Relaxed structures: CdTe/Hg0.4375Mg0.5625Te on CdTe(001)

Each layer is strained to the substrate's lattice, and an alloy is one quasirandom cell.

A superlattice of the two layers (Cd24Hg10Mg14Te48), relaxed in r2SCAN:
96
Lattice="9.232 0 0 0 9.232 0 0 0 38.9005" pbc="T T T"
Cd 0 4.623 0.796
Cd 4.618 4.625 0.805
Cd 0 9.228 0.797
Cd 4.618 9.224 0.804
Te 2.306 4.616 2.434
Te 6.928 4.619 2.442
Te 2.306 9.23 2.433
Te 6.928 9.227 2.441
Cd 2.307 2.307 4.069
Cd 6.925 2.307 4.072
Cd 2.308 6.924 4.072
Cd 6.927 6.923 4.08
Te 0.001 2.307 5.709
Te 4.615 2.307 5.706
Te 0.004 6.924 5.713
Te 4.615 6.924 5.71
Cd 0 0.001 7.346
Cd 4.615 0.001 7.344
Cd 0 4.615 7.345
Cd 4.615 4.615 7.343
Te 2.308 0 8.982
Te 6.923 0 8.981
Te 2.308 4.616 8.981
Te 6.923 4.616 8.98
Cd 2.306 2.308 10.616
Cd 6.924 2.308 10.616
Cd 2.306 6.924 10.616
Cd 6.924 6.924 10.616
Te 4.614 2.309 12.251
Te 9.231 2.309 12.256
Te 4.614 6.924 12.252
Te 9.231 6.924 12.256
Cd 4.613 0.001 13.886
Cd 9.231 0 13.892
Cd 4.613 4.615 13.888
Cd 9.23 4.616 13.894
Te 2.308 0.002 15.528
Te 6.918 0.003 15.525
Te 2.308 4.615 15.531
Te 6.919 4.614 15.527
Cd 2.319 2.307 17.17
Cd 6.91 2.307 17.168
Cd 2.32 6.925 17.164
Cd 6.904 6.926 17.158
Te 4.615 2.306 18.829
Te 9.229 2.306 18.788
Te 4.614 6.926 18.827
Te 9.224 6.93 18.773
Mg 4.621 0.001 20.393
Mg 4.623 4.614 20.387
Hg 9.22 4.623 20.423
Hg 9.224 9.23 20.437
Te 6.874 4.616 22.036
Te 2.349 4.656 22.007
Te 2.349 9.202 22.021
Te 6.874 9.226 22.044
Hg 2.328 2.318 23.626
Mg 6.927 2.306 23.596
Mg 2.313 6.925 23.634
Mg 6.914 6.92 23.615
Te 9.202 2.339 25.211
Te 4.618 6.918 25.215
Te 9.226 6.87 25.174
Te 4.676 2.316 25.253
Mg 4.631 4.625 26.816
Mg 9.228 4.617 26.828
Mg 4.623 9.225 26.782
Hg 9.214 9.214 26.805
Te 2.338 0 28.387
Te 2.317 4.612 28.369
Te 6.926 4.657 28.4
Te 6.879 9.192 28.426
Hg 2.318 2.309 30.034
Hg 6.915 2.312 30.02
Hg 2.33 6.92 30.03
Mg 6.914 6.915 30.035
Te 9.21 6.926 31.615
Te 4.617 2.312 31.702
Te 9.229 2.309 31.653
Te 4.66 6.921 31.674
Mg 4.619 9.224 33.243
Mg 4.618 4.625 33.252
Hg 9.217 4.629 33.28
Hg 9.22 9.222 33.284
Te 6.873 4.622 34.902
Te 2.341 4.659 34.865
Te 2.346 9.194 34.865
Te 6.872 9.227 34.899
Mg 6.933 2.307 36.449
Hg 2.324 2.312 36.468
Mg 2.302 6.927 36.491
Mg 6.921 6.926 36.477
Te 9.226 6.927 38.043
Te 4.666 2.309 38.081
Te 9.206 2.307 38.063
Te 4.614 6.925 38.05
